Relaxed structures from a DFT study of these cases:
- an O vacancy near the interface of amorphous Al2O3 on amorphous InGaZn4O7
- an O vacancy with added 2 H near the interface of amorphous Al2O3 on amorphous InGaZn4O7

They can include metastable forms and reference structures, such as a clean host or a free molecule. Learned potentials proposed many of the starting structures, and made any amorphous part.

A periodic cell (Al52Ga11H2In11O154Zn44, charge +4), relaxed in r2SCAN:
274
Lattice="11 0 0 0 11 0 0 0 25.5228" pbc="T T T"
O 2.176 0.281 0.045
Al 3.616 1.311 0.031
Zn 0.548 1.312 0.121
Zn 3.585 4.337 0.063
O 5.573 3.94 0.153
Zn 2.404 6.814 0.156
Al 10.635 4.582 0.329
O 8.537 7.611 0.324
Zn 10.553 7.88 0.378
Zn 5.106 8.634 0.391
Ga 6.655 0.456 0.519
In 7.333 5.679 0.472
O 6.996 9.671 0.622
O 3.224 8.766 0.748
Zn 8.597 2.333 1.352
O 2.975 5.574 1.439
O 6.037 7.122 1.485
O 3.954 1.869 1.69
O 10.417 1.636 1.799
O 7.726 4.066 1.99
O 6.879 1.375 2.118
O 0.838 7.635 2.1
O 10.744 4.538 2.154
In 7.736 8.399 2.167
In 5.674 3.174 2.28
Zn 4.424 6.5 2.397
Zn 1.319 5.756 2.53
Zn 2.383 8.877 2.524
Zn 10.664 10.977 2.71
O 9.486 9.478 2.92
Ga 3.044 0.947 3.011
O 1.647 10.658 3.005
Zn 0.346 2.809 3.138
O 4.794 4.836 3.321
O 8.784 6.85 3.47
Zn 10.551 7.915 3.488
In 8.936 4.68 3.581
O 3.752 7.898 3.621
O 6.946 9.557 3.693
Zn 6.271 0.606 3.83
O 2.131 2.385 3.826
O 4.348 10.95 3.834
O 5.421 2.462 4.37
O 1.88 5.475 4.445
Zn 5.216 8.956 4.404
Ga 8.65 10.064 4.61
O 10.235 3.394 4.718
In 3.39 3.821 4.66
O 10.3 0.182 4.782
Zn 5.709 5.671 4.821
O 0.877 8.385 4.917
Zn 1.091 10.381 4.961
O 7.482 4.816 5.092
Zn 2.599 7.284 5.089
O 7.673 0.498 5.333
Ga 8.153 6.989 5.299
O 6.35 7.315 5.516
Zn 4.244 0.463 5.722
In 0.379 4.838 5.813
Zn 9.438 1.564 5.919
O 8.906 8.68 5.861
O 9.717 6.177 5.984
In 6.45 3.189 6.136
O 4.639 4.595 6.117
O 2.36 0.102 6.242
O 5.143 9.765 6.174
In 10.774 7.96 6.643
O 1.827 3.549 6.669
O 3.313 7.771 6.825
Zn 6.665 10.838 6.883
O 5.362 1.477 7.036
Zn 1.536 1.638 6.974
O 8.188 2.412 7.205
Zn 5.416 8.158 7.194
H 8.927 5.119 7.387
O 0.845 6.182 7.473
Zn 2.767 9.556 7.473
O 10.729 1.456 7.582
Zn 4.691 5.087 7.966
O 0.758 9.132 8.017
O 6.299 4.083 8.287
O 8.983 4.935 8.348
Zn 2.511 6.833 8.281
O 6.66 9.697 8.447
Zn 9.741 2.907 8.477
Ga 1.983 3.839 8.518
Zn 4.216 1.238 8.56
O 5.551 6.793 8.564
Zn 0.115 10.863 8.633
Zn 6.975 2.348 8.773
O 2.545 2.128 8.915
O 3.799 10.358 8.933
Zn 10.605 5.749 8.955
Zn 7.165 5.633 9.062
O 3.146 5.088 9.166
O 0.366 3.975 9.435
H 0.196 8.051 9.374
In 8.06 8.925 9.69
O 9.547 10.352 9.718
O 5.717 1.435 9.954
O 10.896 7.345 10.017
O 2.772 7.654 10.023
O 8.631 2.315 10.114
Zn 5.602 10.383 10.092
O 1.165 0.027 10.311
O 7.837 7.007 10.259
Zn 4.919 7.369 10.256
In 2.857 9.726 10.731
Ga 8.646 0.593 10.841
In 2.147 1.754 11.011
Ga 1.403 7.275 11.198
O 7.32 10.354 11.223
Zn 3.502 5.066 11.265
O 4.829 8.983 11.292
Ga 5.396 2.487 11.427
Ga 8.351 3.621 11.445
O 6.571 3.973 11.35
Zn 0.402 4.362 11.425
O 3.708 3.19 11.544
Zn 10.81 10.085 11.465
O 9.559 4.996 11.642
O 3.539 0.399 11.815
O 4.914 6.224 11.905
Zn 8.851 6.94 11.885
O 1.243 8.874 12.029
O 1.707 5.701 12.062
O 0.707 2.661 12.204
O 9.74 0.481 12.282
O 9.427 8.679 12.518
Zn 6.348 5.356 12.834
O 8.422 2.62 13
Zn 4.773 7.922 13.007
Zn 7.807 9.684 13.049
O 5.675 1.602 13.115
Ga 10.204 2.02 13.265
Al 4.159 0.518 13.437
O 7.999 6.226 13.589
Zn 0.006 8.585 13.681
Zn 9.677 5.308 13.837
O 2.994 7.518 13.828
Zn 4.306 3.262 14.132
Al 2.008 6.048 14.086
O 6.418 8.364 14.059
Ga 7.043 2.399 14.219
Zn 1.63 2.628 14.209
O 2.708 4.394 14.225
O 0.188 6.667 14.157
O 3.252 1.631 14.341
O 6.16 4.084 14.336
O 4.25 9.94 14.31
O 10.469 3.707 14.378
O 0.261 1.219 14.459
O 7.211 10.702 14.585
O 1.233 9.599 14.814
Al 2.856 8.891 14.938
Al 7.575 7.33 14.994
Al 5.812 9.778 15.264
Al 0.365 10.952 15.592
O 7.796 1.891 15.806
O 9.12 7.782 15.784
O 1.733 5.979 15.938
O 9.692 10.385 15.931
Al 8.126 0.181 16.009
O 4.29 5.687 15.989
Al 0.106 6.735 16.024
Al 10.74 3.75 16.121
Al 5.861 4.785 16.095
O 4.598 3.244 16.177
Al 2.917 4.432 16.164
O 6.758 6.387 16.187
O 1.471 3.221 16.254
O 5.336 0.143 16.544
O 10.068 5.393 16.535
O 3.181 8.387 16.578
O 6.476 8.905 16.669
O 7.373 4.157 16.989
Al 9.716 8.947 16.985
O 0.872 0.492 17.1
Al 4.827 1.767 17.125
O 0.326 8.192 17.057
O 9.827 2.854 17.257
Al 3.525 6.483 17.432
Al 1.593 1.96 17.548
Al 7.935 2.527 17.574
Al 8.566 5.319 17.564
O 7.736 0.032 17.744
Al 6.426 7.447 17.786
Al 1.917 8.64 17.834
O 3.268 1.506 17.928
O 3.03 4.728 17.923
Al 6.091 10.245 17.988
O 6.15 2.323 18.22
O 5.045 6.504 18.414
O 7.799 6.589 18.53
O 2.417 7.183 18.623
O 9.45 9.414 18.672
O 2.223 10.017 18.847
O 1.076 2.918 18.93
O 5.93 8.794 19.033
O 8.768 1.897 19.132
Al 10.19 3.047 19.13
O 9.177 4.56 19.109
O 5.085 0.117 19.326
Al 8.936 0.133 19.27
Al 3.323 0.331 19.26
Al 2.486 4.167 19.478
Al 5.722 3.083 19.738
O 3.912 3.084 20.086
O 6.448 4.678 20.062
O 1.114 5.267 20.069
Al 5.181 5.914 20.08
O 0.704 8.389 20.136
Al 9.976 8.496 20.076
Al 8.171 5.606 20.154
O 10.661 0.225 20.272
Al 1.989 6.941 20.325
Al 1.178 10.12 20.419
O 9.295 6.991 20.474
Al 4.999 8.642 20.545
O 3.554 5.566 20.629
O 7.741 10.77 20.573
O 2.433 0.42 20.799
Al 6.093 0.326 20.874
O 10.519 2.996 20.972
O 3.271 8.333 20.963
O 5.865 2.045 21.161
O 5.835 7.165 21.171
Al 0.56 4.333 21.427
Al 10.733 1.39 21.692
O 9.508 9.161 21.679
O 5.277 9.96 21.664
Al 4.194 2.593 21.829
O 8.372 5.506 22.017
O 2.171 3.736 22.065
O 1.798 6.615 22.134
Al 9.009 7.258 22.203
Al 8.374 10.439 22.255
O 0.946 10.036 22.363
Al 3.266 5.33 22.494
Al 2.338 0.291 22.59
O 9.23 1.068 22.553
Al 2.93 8.074 22.724
O 3.94 1.126 22.805
O 4.663 4.049 22.78
O 6.816 0.29 23.004
O 1.049 1.581 22.989
O 10.789 4.785 22.978
Al 5.931 7.229 23.044
O 4.169 6.84 23.15
O 7.628 7.865 23.064
Al 8.96 4.52 23.305
O 10.398 7.468 23.317
O 7.538 3.335 23.371
Al 10.594 9.293 23.37
Al 5.058 10.541 23.392
Al 7.883 1.62 23.544
O 3.245 9.827 23.503
Al 0.778 6.334 23.641
Al 1.638 3.253 23.788
Al 6.006 4.155 23.9
O 8.932 9.887 23.942
O 2.295 5.097 24.11
O 6.443 5.833 24.098
O 5.757 8.84 24.111
O 1.889 7.865 24.203
Al 7.696 8.811 24.603
O 3.019 2.716 24.774
Al 2.11 9.541 25.012
O 5.052 0.371 25.112
O 0.396 3.169 25.133
O 9.031 4.711 25.094
O 0.28 9.544 25.094
O 8.005 1.443 25.273
O 0.352 6.124 25.439

A periodic cell (Al52Ga11H2In11O154Zn44, charge +4), relaxed in r2SCAN:
274
Lattice="11 0 0 0 11 0 0 0 25.5228" pbc="T T T"
Zn 3.573 4.356 0.039
O 2.172 0.272 0.08
Al 3.608 1.307 0.056
Zn 0.544 1.299 0.159
O 5.562 3.932 0.153
Al 10.633 4.568 0.326
Zn 2.34 6.862 0.254
O 8.532 7.61 0.334
Zn 10.537 7.873 0.341
Zn 5.103 8.622 0.402
Ga 6.65 0.455 0.517
In 7.327 5.663 0.475
O 6.993 9.672 0.642
O 3.225 8.774 0.77
Zn 8.611 2.321 1.367
O 2.971 5.558 1.452
O 6.045 7.109 1.496
O 3.952 1.852 1.715
O 10.418 1.612 1.835
O 7.714 4.047 1.99
O 6.877 1.378 2.127
O 0.868 7.619 2.057
O 10.734 4.53 2.151
In 7.744 8.398 2.181
In 5.647 3.144 2.279
Zn 4.438 6.46 2.397
Zn 1.311 5.733 2.545
Zn 2.395 8.879 2.562
Zn 10.732 10.979 2.806
O 9.495 9.491 2.945
Ga 3.052 0.909 3.048
Zn 0.355 2.81 3.144
O 1.67 10.627 3.1
O 4.804 4.786 3.33
Zn 10.575 7.918 3.444
O 8.797 6.846 3.484
In 8.93 4.669 3.577
O 3.768 7.856 3.622
O 4.421 10.879 3.744
Zn 6.34 0.517 3.785
O 2.137 2.384 3.81
O 6.964 9.504 3.752
Zn 5.16 8.994 4.41
O 5.303 2.36 4.482
O 1.855 5.459 4.454
Ga 8.693 10.068 4.642
O 10.244 3.403 4.719
In 3.361 3.822 4.677
O 10.332 0.171 4.842
Zn 5.72 5.66 4.822
O 0.88 8.319 4.868
O 7.451 4.737 5.049
Zn 2.599 7.257 5.079
Zn 1.108 10.33 5.184
Ga 8.179 7.033 5.302
O 7.677 0.483 5.355
Zn 4.42 0.686 5.595
O 6.379 7.285 5.552
In 0.344 4.864 5.837
Zn 9.479 1.593 5.936
O 8.914 8.696 5.907
O 9.678 6.172 6.027
O 2.564 0.308 6.117
O 4.633 4.6 6.108
In 6.468 3.184 6.152
O 5.052 9.782 6.211
In 10.797 7.995 6.648
O 1.826 3.624 6.684
O 3.379 7.724 6.794
Zn 1.573 1.683 6.912
Zn 6.669 10.746 6.887
O 5.521 1.438 7.14
O 8.263 2.493 7.208
Zn 5.479 8.095 7.184
Zn 3.062 9.662 7.26
O 0.925 9.518 7.437
H 8.907 5.292 7.452
O 0.774 6.26 7.524
O 10.79 1.532 7.565
Zn 4.629 5.045 7.957
Zn 2.478 6.868 8.222
O 6.216 3.993 8.283
O 8.89 5.123 8.421
O 6.726 9.509 8.408
Zn 9.767 2.944 8.486
Ga 1.962 3.852 8.54
Zn 4.238 1.245 8.57
O 5.537 6.733 8.608
Zn 0.199 10.889 8.566
Zn 6.973 2.269 8.729
O 2.584 2.16 8.923
O 3.866 10.353 8.929
Zn 7.07 5.538 9.046
Zn 10.58 5.831 9.041
O 3.108 5.129 9.175
O 0.322 3.998 9.409
O 9.608 10.355 9.638
In 8.185 8.896 9.69
O 5.75 1.377 9.986
O 2.614 7.703 9.956
O 8.623 2.294 10.081
Zn 5.633 10.313 10.051
Zn 4.643 7.346 10.173
O 1.183 0.04 10.265
O 10.551 7.2 10.345
O 7.659 6.998 10.484
In 2.843 9.739 10.702
Ga 8.671 0.572 10.783
In 2.159 1.761 11.008
H 6.824 7.119 10.976
Ga 1.224 7.302 11.125
O 4.803 8.936 11.246
O 7.371 10.29 11.164
O 6.574 3.961 11.335
Zn 3.493 5.068 11.319
Ga 5.405 2.465 11.423
Ga 8.339 3.555 11.448
Zn 0.41 4.384 11.421
Zn 10.843 10.096 11.44
O 3.727 3.19 11.542
O 9.548 4.896 11.695
O 3.52 0.387 11.826
O 4.978 6.231 11.853
Zn 9.187 6.918 11.875
O 1.717 5.745 12.03
O 1.257 8.89 12.022
O 9.774 0.506 12.209
O 0.727 2.677 12.197
O 9.444 8.737 12.546
Zn 6.389 5.334 12.841
O 8.407 2.562 13.007
Zn 4.772 7.913 12.989
O 5.665 1.587 13.12
Zn 7.819 9.681 13.052
Ga 10.213 2.013 13.246
Al 4.144 0.512 13.444
O 8.027 6.251 13.553
Zn 0.038 8.621 13.678
O 3.011 7.51 13.826
Zn 9.632 5.253 13.857
Al 1.984 6.055 14.032
O 6.425 8.369 14.043
Zn 4.307 3.26 14.139
O 0.16 6.674 14.105
Ga 7.034 2.366 14.231
Zn 1.631 2.624 14.198
O 2.712 4.403 14.193
O 6.173 4.073 14.332
O 4.256 9.933 14.311
O 0.277 1.182 14.414
O 3.252 1.63 14.356
O 10.463 3.673 14.381
O 7.221 10.708 14.581
O 1.257 9.593 14.837
Al 2.875 8.87 14.945
Al 7.592 7.325 14.969
Al 5.821 9.777 15.257
Al 0.374 10.952 15.59
O 7.794 1.884 15.821
O 9.135 7.776 15.779
O 1.695 5.971 15.884
O 9.7 10.381 15.934
Al 8.132 0.174 16.017
O 4.288 5.693 15.982
Al 0.072 6.745 15.979
Al 10.745 3.751 16.12
Al 2.893 4.468 16.137
Al 5.86 4.784 16.092
O 1.476 3.224 16.236
O 4.615 3.248 16.174
O 6.766 6.386 16.165
O 5.343 0.142 16.539
O 10.055 5.389 16.508
O 3.194 8.361 16.586
O 6.48 8.902 16.662
O 7.37 4.158 16.993
Al 9.724 8.942 16.988
O 0.865 0.515 17.093
Al 4.836 1.769 17.12
O 0.329 8.178 17.052
O 9.829 2.86 17.257
Al 3.55 6.489 17.44
Al 1.607 1.971 17.537
Al 7.936 2.531 17.577
Al 8.572 5.314 17.56
O 7.738 0.014 17.75
Al 6.438 7.441 17.776
Al 1.916 8.62 17.832
O 3.276 1.503 17.92
O 3.014 4.741 17.902
Al 6.09 10.236 17.984
O 6.156 2.317 18.225
O 5.068 6.483 18.411
O 7.812 6.589 18.52
O 2.435 7.178 18.633
O 9.457 9.408 18.675
O 2.215 10.011 18.831
O 1.084 2.926 18.917
O 5.926 8.783 19.027
O 8.774 1.891 19.127
Al 10.197 3.042 19.125
O 9.186 4.558 19.106
Al 3.32 0.32 19.246
O 5.082 0.104 19.322
Al 8.936 0.127 19.272
Al 2.489 4.173 19.463
Al 5.725 3.082 19.74
O 3.915 3.094 20.072
O 6.46 4.675 20.066
O 1.123 5.264 20.077
Al 5.193 5.911 20.085
O 0.707 8.38 20.135
Al 9.979 8.491 20.081
Al 8.179 5.601 20.153
O 10.661 0.215 20.272
Al 2 6.939 20.333
Al 1.18 10.112 20.413
O 9.292 6.991 20.479
Al 5.003 8.64 20.549
O 3.562 5.569 20.629
O 7.739 10.769 20.578
O 2.436 0.411 20.788
Al 6.088 0.324 20.867
O 10.528 2.984 20.965
O 3.276 8.334 20.973
O 5.855 2.04 21.159
O 5.845 7.165 21.173
Al 0.573 4.316 21.427
Al 10.734 1.38 21.691
O 9.511 9.158 21.685
O 5.284 9.958 21.669
Al 4.173 2.596 21.821
O 8.382 5.497 22.019
O 2.187 3.713 22.061
O 1.808 6.613 22.141
Al 9.014 7.248 22.212
Al 8.371 10.434 22.261
O 0.952 10.027 22.354
Al 3.273 5.323 22.496
Al 2.34 0.283 22.581
O 9.233 1.062 22.557
Al 2.937 8.066 22.738
O 3.937 1.122 22.796
O 4.666 4.043 22.777
O 6.818 0.286 23.019
O 1.052 1.571 22.982
O 10.8 4.765 22.979
Al 5.936 7.221 23.049
O 4.178 6.831 23.149
O 7.633 7.855 23.074
Al 8.967 4.508 23.306
O 10.41 7.459 23.32
O 7.541 3.326 23.375
Al 10.597 9.289 23.363
Al 5.057 10.547 23.396
O 3.245 9.826 23.514
Al 7.889 1.613 23.554
Al 0.799 6.32 23.65
Al 1.636 3.236 23.791
Al 6.005 4.143 23.901
O 8.931 9.879 23.948
O 2.289 5.076 24.102
O 6.446 5.821 24.1
O 5.761 8.836 24.123
O 1.906 7.849 24.224
Al 7.691 8.809 24.611
O 3.014 2.705 24.786
Al 2.113 9.539 25.022
O 5.046 0.376 25.116
O 0.387 3.147 25.139
O 9.03 4.706 25.094
O 0.284 9.538 25.081
O 8.007 1.44 25.286
O 0.346 6.11 25.437

A periodic cell (Al52Ga11H2In11O154Zn44, charge +4), relaxed in r2SCAN:
274
Lattice="11 0 0 0 11 0 0 0 25.5228" pbc="T T T"
O 2.201 0.301 0.05
Al 3.635 1.337 0.037
Zn 3.615 4.393 0.004
Zn 0.561 1.304 0.137
O 5.607 3.961 0.134
Al 10.662 4.585 0.323
Zn 2.346 6.889 0.263
O 8.555 7.652 0.293
Zn 10.555 7.895 0.377
Zn 5.095 8.62 0.375
Ga 6.674 0.486 0.504
In 7.379 5.72 0.48
O 7.019 9.709 0.62
O 3.222 8.792 0.769
Zn 8.671 2.322 1.367
O 3.049 5.582 1.43
O 6.047 7.153 1.429
O 4.028 1.876 1.695
O 10.465 1.574 1.831
O 7.796 4.052 2.007
O 6.925 1.402 2.118
O 10.815 4.515 2.148
O 0.892 7.579 2.081
In 5.734 3.18 2.208
In 7.757 8.454 2.154
Zn 4.506 6.474 2.392
Zn 1.407 5.699 2.537
Zn 2.405 8.857 2.582
Zn 10.791 10.903 2.755
Ga 3.147 0.927 3.028
O 9.602 9.391 2.967
O 1.759 10.668 3.035
Zn 0.423 2.749 3.136
O 4.933 4.791 3.325
O 8.524 6.828 3.287
Zn 10.604 7.745 3.519
In 9.061 4.734 3.552
O 3.882 7.908 3.59
O 7.059 9.62 3.743
Zn 6.451 0.592 3.82
O 2.235 2.393 3.813
O 4.513 10.948 3.794
O 2.062 5.443 4.408
Zn 5.269 9.046 4.409
O 5.463 2.395 4.563
Ga 8.796 10.055 4.628
O 10.301 3.342 4.703
In 3.504 3.806 4.679
O 10.43 0.15 4.809
Zn 5.798 5.694 4.811
O 1.088 8.449 4.784
Zn 2.71 7.274 5.023
O 10.168 6.325 5.087
Zn 1.258 10.411 5.084
O 7.662 4.94 5.184
Ga 8.231 6.936 5.197
O 7.837 0.511 5.391
O 6.414 7.364 5.449
Zn 4.522 0.716 5.642
In 0.496 4.832 5.716
Zn 9.567 1.637 5.875
O 9.003 8.591 5.867
O 4.75 4.623 6.137
O 2.67 0.306 6.151
In 6.582 3.284 6.199
O 5.175 9.825 6.266
In 10.966 8.012 6.499
O 1.902 3.591 6.657
O 3.394 7.747 6.762
Zn 1.649 1.656 6.946
Zn 6.76 10.816 6.9
H 8.667 5.2 7.143
Zn 5.44 8.046 7.073
O 5.664 1.484 7.239
O 8.397 2.641 7.226
H 8.083 8.942 7.238
Zn 3.097 9.663 7.313
O 0.764 6.246 7.388
O 10.854 1.427 7.53
O 1.012 9.464 7.503
O 8.788 5.949 7.753
Zn 4.696 5.076 8.018
O 7.499 9.279 7.967
Zn 2.509 6.89 8.209
O 6.395 4.16 8.301
Zn 9.884 2.752 8.527
Ga 1.944 3.863 8.507
Zn 4.276 1.226 8.597
O 5.469 6.832 8.554
Zn 0.239 10.816 8.585
Zn 6.988 2.384 8.768
Zn 10.438 5.874 8.816
O 2.599 2.18 8.921
Zn 7.181 5.836 8.886
O 3.986 10.335 8.975
O 3.089 5.133 9.128
O 0.219 4.073 9.268
O 9.66 10.439 9.708
In 8.459 8.775 9.825
O 2.35 7.71 9.893
O 5.742 1.493 10.038
O 8.619 2.308 10.089
O 10.299 7.253 10.151
O 1.268 0.059 10.279
O 7.466 7.069 10.417
Zn 5.399 7.361 10.397
In 2.819 9.603 10.647
Zn 5.44 10.556 10.566
Ga 8.611 0.575 10.784
In 2.224 1.762 11.037
Ga 0.955 7.34 11.009
O 7.32 10.271 11.07
Zn 3.359 5.209 11.22
Zn 0.333 4.385 11.336
O 4.738 8.892 11.339
Ga 8.282 3.587 11.439
O 6.534 4.015 11.366
Ga 5.347 2.591 11.457
O 3.658 3.286 11.528
Zn 10.897 10.288 11.483
O 9.485 4.931 11.645
O 3.66 0.334 11.73
Zn 8.848 6.853 11.831
O 4.856 6.202 11.932
O 1.541 5.804 11.952
O 1.103 8.888 11.983
O 0.626 2.654 12.069
O 9.644 0.488 12.275
O 9.282 8.665 12.467
Zn 6.32 5.38 12.845
O 8.371 2.625 13.013
Zn 7.731 9.659 13.031
O 5.643 1.614 13.108
Zn 4.668 7.854 13.058
Ga 10.159 2.04 13.221
Al 4.134 0.528 13.414
O 7.959 6.227 13.598
Zn 10.893 8.616 13.609
Zn 9.616 5.288 13.826
O 2.896 7.541 13.824
Al 1.875 6.091 13.999
Zn 4.233 3.319 14.113
O 0.075 6.703 14.107
O 6.334 8.355 14.066
O 3.155 1.693 14.153
Ga 6.986 2.416 14.226
Zn 1.543 2.704 14.165
O 2.631 4.455 14.159
O 10.469 3.707 14.348
O 6.107 4.098 14.331
O 4.175 9.976 14.324
O 0.246 1.209 14.365
O 7.147 10.695 14.559
O 1.143 9.595 14.78
Al 2.771 8.908 14.93
Al 7.534 7.34 14.983
Al 5.746 9.778 15.259
Al 0.313 10.975 15.542
O 7.748 1.893 15.799
O 9.083 7.81 15.778
O 1.616 5.984 15.867
O 9.643 10.415 15.913
Al 8.061 0.18 15.991
O 4.239 5.716 15.967
Al 0.005 6.779 15.976
O 4.551 3.248 16.144
Al 10.709 3.786 16.104
Al 2.82 4.515 16.115
Al 5.81 4.798 16.086
O 1.438 3.243 16.218
O 6.725 6.398 16.188
O 5.304 0.164 16.536
O 9.992 5.411 16.488
O 3.127 8.399 16.564
O 6.439 8.923 16.662
O 0.856 0.52 17.035
O 7.329 4.165 16.976
Al 9.686 8.982 16.976
Al 4.803 1.794 17.12
O 0.282 8.203 17.052
O 9.799 2.875 17.231
Al 3.523 6.512 17.439
Al 1.574 1.98 17.511
Al 8.517 5.333 17.547
Al 7.91 2.539 17.558
O 7.703 0.042 17.737
Al 6.409 7.465 17.782
Al 1.873 8.648 17.834
O 3.243 1.525 17.916
O 2.975 4.77 17.883
Al 6.06 10.261 17.983
O 6.126 2.342 18.215
O 5.04 6.502 18.406
O 7.781 6.61 18.524
O 2.415 7.208 18.626
O 9.435 9.443 18.666
O 2.188 10.043 18.826
O 1.056 2.942 18.891
O 5.903 8.807 19.026
O 8.754 1.914 19.113
Al 10.174 3.068 19.111
O 9.16 4.579 19.087
Al 3.3 0.346 19.245
O 5.063 0.133 19.319
Al 8.918 0.152 19.263
Al 2.468 4.185 19.441
Al 5.71 3.109 19.734
O 3.899 3.123 20.06
O 6.449 4.698 20.063
O 1.121 5.278 20.074
Al 8.174 5.627 20.149
Al 5.186 5.937 20.083
O 0.7 8.405 20.123
Al 9.972 8.52 20.064
O 10.655 0.242 20.262
Al 1.999 6.959 20.331
Al 1.17 10.136 20.416
O 9.289 7.017 20.46
O 3.557 5.6 20.625
Al 4.994 8.667 20.552
O 7.728 10.794 20.569
O 2.427 0.436 20.79
Al 6.079 0.354 20.864
O 10.526 3.01 20.952
O 3.268 8.361 20.968
O 5.838 2.069 21.152
O 5.841 7.191 21.166
Al 0.58 4.331 21.427
Al 10.736 1.406 21.681
O 9.513 9.183 21.669
O 5.279 9.986 21.665
Al 4.154 2.631 21.82
O 8.396 5.526 22.013
O 2.201 3.726 22.058
O 1.811 6.636 22.136
Al 9.022 7.281 22.196
Al 8.375 10.458 22.248
O 0.952 10.05 22.356
O 9.235 1.087 22.54
Al 3.28 5.354 22.491
Al 2.34 0.306 22.584
Al 2.94 8.091 22.736
O 3.932 1.153 22.797
O 4.678 4.077 22.775
O 6.825 0.316 23.009
O 1.051 1.596 22.979
O 10.814 4.784 22.978
Al 5.947 7.252 23.042
O 7.637 7.901 23.045
O 4.186 6.86 23.146
Al 8.983 4.541 23.303
O 10.416 7.483 23.307
O 7.563 3.356 23.359
Al 10.604 9.31 23.368
Al 5.066 10.57 23.392
Al 7.9 1.641 23.543
O 3.252 9.847 23.507
Al 0.806 6.35 23.648
Al 1.646 3.261 23.791
Al 6.036 4.184 23.882
O 8.946 9.914 23.934
O 2.297 5.1 24.094
O 6.476 5.859 24.092
O 5.77 8.867 24.112
O 1.91 7.872 24.22
Al 7.707 8.838 24.594
O 3.03 2.74 24.787
Al 2.126 9.562 25.022
O 5.071 0.406 25.102
O 0.399 3.16 25.135
O 9.055 4.732 25.095
O 0.295 9.562 25.095
O 8.03 1.476 25.275
O 0.362 6.133 25.434
